Relaxed structures: SrCaAg2F8

In SrCaAg2F8, every Ag atom was replaced by Cu or Au. Each began in the structure of SrCaAg2F8, and the atoms and the lattice relaxed within its symmetry.

SrCaCu2F8 (I422), spin-polarized, relaxed in PBEsol (GPAW):
{"group": "I422", "cell": {"a": 5.537, "c": 10.392}, "sites": [["Ca", "2b", 0, 0, 0.5], ["Cu", "4d", 0, 0.5, 0.25], ["F", "16k", 0.1662, 0.3163, 0.3771], ["Sr", "2a", 0, 0, 0]]}

SrCaAu2F8 (I422), relaxed in PBEsol (GPAW):
{"group": "I422", "cell": {"a": 5.701, "c": 11.045}, "sites": [["Au", "4d", 0, 0.5, 0.25], ["Ca", "2b", 0, 0, 0.5], ["F", "16k", 0.1745, 0.3083, 0.3884], ["Sr", "2a", 0, 0, 0]]}

SrCaCu2F8 (I422), held on the lattice of SrCaAg2F8, spin-polarized, relaxed in r2SCAN (VASP):
{"group": "I422", "cell": {"a": 5.651, "c": 10.948}, "sites": [["Ca", "2b", 0, 0, 0.5], ["Cu", "4d", 0, 0.5, 0.25], ["F", "16k", 0.1613, 0.3221, 0.3749], ["Sr", "2a", 0, 0, 0]]}

SrCaCu2F8 (I422), held on the lattice of SrCaAg2F8, spin-polarized, relaxed in PBEsol (GPAW):
{"group": "I422", "cell": {"a": 5.647, "c": 10.88}, "sites": [["Ca", "2b", 0, 0, 0.5], ["Cu", "4d", 0, 0.5, 0.25], ["F", "16k", 0.1619, 0.3217, 0.376], ["Sr", "2a", 0, 0, 0]]}
